Relaxed crystal structures

Gd2Zn2O5 (R-3m), relaxed in r2SCAN:
{"group": "R-3m", "cell": {"a": 3.468, "c": 42.004}, "sites": [["Gd", "6c", 0, 0, 0.3704], ["Zn", "6c", 0, 0, 0.1418], ["O", "3a", 0, 0, 0], ["O", "6c", 0, 0, 0.1931], ["O", "6c", 0, 0, 0.2771]]}

Gd2Zn2O5 (Pna21), relaxed in r2SCAN:
{"group": "Pna2_1", "cell": {"a": 10.947, "b": 3.554, "c": 12.787}, "sites": [["Gd", "4a", 0.2123, 0.2645, 0], ["Gd", "4a", 0.038, 0.2655, 0.3331], ["Zn", "4a", 0.9954, 0.7108, 0.1167], ["Zn", "4a", 0.2551, 0.7136, 0.216], ["O", "4a", 0.1718, 0.776, 0.3535], ["O", "4a", 0.3234, 0.7773, 0.0681], ["O", "4a", 0.1258, 0.3158, 0.1666], ["O", "4a", 0.4273, 0.724, 0.2641], ["O", "4a", 0.4215, 0.2697, 0.4791]]}

Gd2Zn2O5 (C2221), relaxed in r2SCAN:
{"group": "C222_1", "cell": {"a": 16.197, "b": 5.862, "c": 5.454}, "sites": [["Gd", "4a", 0.5958, 0, 0], ["Gd", "4a", 0.2205, 0, 0], ["Zn", "8c", 0.4068, 0.3135, 0.0878], ["O", "4b", 0, 0.6702, 0.25], ["O", "8c", 0.1132, 0.1594, 0.2453], ["O", "8c", 0.1887, 0.6842, 0.2396]]}

Gd2Zn2O5 (I-42d), relaxed in r2SCAN:
{"group": "I-42d", "cell": {"a": 9.815, "c": 20.824}, "sites": [["Gd", "8c", 0, 0, 0.1189], ["Gd", "16e", 0.2651, -0.004, 0.0035], ["Gd", "8d", 0.2578, 0.25, 0.125], ["Zn", "8c", 0, 0, 0.6203], ["Zn", "16e", 0.2299, -0.0033, 0.4974], ["Zn", "8d", 0.7146, 0.25, 0.125], ["O", "16e", 0.1261, 0.1303, 0.0591], ["O", "16e", -0.1579, 0.1518, 0.0704], ["O", "16e", -0.114, 0.1168, 0.5608], ["O", "16e", -0.1309, 0.0814, 0.3158], ["O", "16e", -0.0914, 0.1492, 0.8062]]}

Gd2Zn2O5 (Pnma), relaxed in r2SCAN:
{"group": "Pnma", "cell": {"a": 5.648, "b": 14.964, "c": 5.521}, "sites": [["Gd", "8d", 0.4316, 0.1143, 0.0081], ["Zn", "4a", 0, 0, 0], ["Zn", "4c", 0.9277, 0.25, 0.9598], ["O", "8d", 0.3076, 0.9731, 0.1936], ["O", "8d", 0.0426, 0.1414, 0.1074], ["O", "4c", 0.5819, 0.25, 0.8761]]}

Gd2Zn2O5 (Pbcn), relaxed in r2SCAN:
{"group": "Pbcn", "cell": {"a": 14.862, "b": 5.775, "c": 5.571}, "sites": [["Gd", "8d", 0.0701, 0.7494, 0.9795], ["Zn", "8d", 0.1971, 0.7073, 0.4903], ["O", "8d", 0.0858, 0.8715, 0.5772], ["O", "8d", 0.2037, 0.6164, 0.1422], ["O", "4c", 0, 0.5319, 0.25]]}

Gd2Zn2O5 (Pca21), relaxed in r2SCAN:
{"group": "Pca2_1", "cell": {"a": 5.8, "b": 29.97, "c": 5.568}, "sites": [["Gd", "4a", 0.4985, 0.0392, 0.9759], ["Gd", "4a", 0.4946, 0.1089, 0.5206], ["Gd", "4a", 0.9904, 0.1868, 0.522], ["Gd", "4a", 1.0089, 0.2558, 0.98], ["Zn", "4a", 0.9402, 0.3196, 0.4883], ["Zn", "4a", 0.4229, 0.3717, 0.4987], ["Zn", "4a", 0.9154, 0.4226, 0.5019], ["Zn", "4a", 0.4133, 0.4745, 0.5026], ["O", "4a", 0.6285, 0.03, 0.5831], ["O", "4a", 0.2824, 0.0741, 0.2478], ["O", "4a", 0.6328, 0.1175, 0.9102], ["O", "4a", 0.1336, 0.1784, 0.9146], ["O", "4a", 0.7822, 0.2215, 0.2487], ["O", "4a", 0.1161, 0.2656, 0.5789], ["O", "4a", 0.8831, 0.3223, 0.1311], ["O", "4a", 0.3988, 0.3714, 0.1339], ["O", "4a", 0.9059, 0.4234, 0.1363], ["O", "4a", 0.408, 0.4741, 0.1371]]}

Gd2Zn2O5 (P2/m), relaxed in r2SCAN:
{"group": "P2/m", "cell": {"a": 12.694, "b": 3.481, "c": 8.47, "beta": 101.64}, "sites": [["Gd", "2n", 0.1494, 0.5, 0.4944], ["Gd", "2n", 0.2307, 0.5, 0.1508], ["Gd", "2m", 0.0376, 0, 0.8207], ["Zn", "2m", 0.3637, 0, 0.5203], ["Zn", "2m", 0.3218, 0, 0.8642], ["Zn", "2n", 0.5012, 0.5, 0.1697], ["O", "2m", 0.1477, 0, 0.2905], ["O", "2m", 0.2005, 0, 0.9853], ["O", "2m", 0.2281, 0, 0.644], ["O", "2n", 0.0296, 0.5, 0.658], ["O", "1b", 0, 0.5, 0], ["O", "2n", 0.3331, 0.5, 0.4097], ["O", "2n", 0.3776, 0.5, -0.0104], ["O", "2m", 0.4562, 0, 0.7368]]}

Gd2Zn2O5 (Pm), relaxed in r2SCAN:
{"group": "Pm", "cell": {"a": 32.069, "b": 3.46, "c": 8.736, "beta": 93.96}, "sites": [["Gd", "1b", 0.0585, 0.5, 0.465], ["Gd", "1b", 0.0684, 0.5, 0.0916], ["Gd", "1a", 0.1543, 0, 0.4512], ["Gd", "1a", 0.1255, 0, 0.8104], ["Gd", "1b", 0.1943, 0.5, 0.1069], ["Gd", "1b", 0.2254, 0.5, 0.7289], ["Gd", "1a", 0.2708, 0, 0.3781], ["Gd", "1a", 0.2965, 0, 0.0237], ["Gd", "1b", 0.3729, 0.5, 0.368], ["Gd", "1b", 0.3473, 0.5, 0.7222], ["Gd", "1a", 0.4184, 0, 0.0166], ["Gd", "1a", 0.4497, 0, 0.6399], ["Gd", "1b", 0.4887, 0.5, 0.2933], ["Gd", "1b", 0.5188, 0.5, 0.9348], ["Gd", "1a", 0.5823, 0, 0.2875], ["Gd", "1a", 0.5777, 0, 0.6621], ["Zn", "1b", 0.6563, 0.5, 0.4189], ["Zn", "1b", 0.6464, 0.5, 0.8697], ["Zn", "1a", 0.7024, 0, 0.6641], ["Zn", "1a", 0.697, 0, 0.1508], ["Zn", "1b", 0.748, 0.5, 0.9253], ["Zn", "1b", 0.7519, 0.5, 0.4123], ["Zn", "1a", 0.8001, 0, 0.1794], ["Zn", "1a", 0.8001, 0, 0.6835], ["Zn", "1b", 0.8505, 0.5, 0.4434], ["Zn", "1b", 0.8495, 0.5, 0.9445], ["Zn", "1a", 0.9002, 0, 0.7036], ["Zn", "1a", 0.9003, 0, 0.2097], ["Zn", "1b", 0.9473, 0.5, 0.9509], ["Zn", "1b", 0.9529, 0.5, 0.4873], ["Zn", "1a", 0.9901, 0, 0.204], ["Zn", "1a", 0.0091, 0, 0.7599], ["O", "1a", 0.0501, 0, 0.275], ["O", "1a", 0.0582, 0, 0.9143], ["O", "1a", 0.0879, 0, 0.5842], ["O", "1b", 0.1559, 0.5, 0.6586], ["O", "1b", 0.1301, 0.5, 0.9777], ["O", "1b", 0.1224, 0.5, 0.3246], ["O", "1a", 0.2083, 0, 0.9161], ["O", "1a", 0.2, 0, 0.2651], ["O", "1a", 0.2252, 0, 0.5678], ["O", "1b", 0.2663, 0.5, 0.1733], ["O", "1b", 0.2885, 0.5, 0.8544], ["O", "1b", 0.3038, 0.5, 0.5015], ["O", "1a", 0.3777, 0, 0.5729], ["O", "1a", 0.3554, 0, 0.8915], ["O", "1a", 0.3403, 0, 0.2439], ["O", "1b", 0.4356, 0.5, 0.8302], ["O", "1b", 0.4187, 0.5, 0.1779], ["O", "1b", 0.4442, 0.5, 0.4807], ["O", "1a", 0.4881, 0, 0.0907], ["O", "1a", 0.5139, 0, 0.7675], ["O", "1a", 0.5223, 0, 0.4207], ["O", "1b", 0.5986, 0.5, 0.4854], ["O", "1b", 0.583, 0.5, 0.8323], ["O", "1b", 0.557, 0.5, 0.1617], ["O", "1a", 0.6533, 0, 0.297], ["O", "1a", 0.6498, 0, 0.7601], ["O", "1b", 0.706, 0.5, 0.5517], ["O", "1b", 0.6941, 0.5, 0.0314], ["O", "1a", 0.7515, 0, 0.8128], ["O", "1a", 0.749, 0, 0.2945], ["O", "1b", 0.7994, 0.5, 0.0658], ["O", "1b", 0.8007, 0.5, 0.5654], ["O", "1a", 0.85, 0, 0.3277], ["O", "1a", 0.8507, 0, 0.8284], ["O", "1b", 0.9003, 0.5, 0.5904], ["O", "1b", 0.8999, 0.5, 0.0906], ["O", "1a", 0.9517, 0, 0.8414], ["O", "1a", 0.9503, 0, 0.3642], ["O", "1b", -0.0054, 0.5, 0.1011], ["O", "1b", 0.0048, 0.5, 0.6277]]}

Gd2Zn2O5 (C2/m), relaxed in r2SCAN:
{"group": "C2/m", "cell": {"a": 43.145, "b": 3.558, "c": 6.146, "beta": 96.59}, "sites": [["Gd", "4i", 0.0885, 0, 0.2462], ["Gd", "4i", 0.14, 0, 0.8785], ["Gd", "4i", 0.287, 0, 0.9606], ["Gd", "4i", 0.339, 0, 0.5956], ["Zn", "4i", 0.023, 0, 0.8544], ["Zn", "4i", 0.2277, 0, 0.5604], ["Zn", "4i", 0.4282, 0, 0.2653], ["Zn", "4i", 0.4743, 0, 0.6537], ["O", "4i", 0.0272, 0, 0.1771], ["O", "4i", 0.0797, 0, 0.86], ["O", "4i", 0.1319, 0, 0.4996], ["O", "4i", 0.1798, 0, 0.175], ["O", "4i", 0.2313, 0, 0.8694], ["O", "4i", 0.2795, 0, 0.5648], ["O", "4i", 0.3309, 0, 0.2173], ["O", "4i", 0.3785, 0, 0.8906], ["O", "4i", 0.4281, 0, 0.5787], ["O", "4i", 0.4772, 0, 0.3027]]}
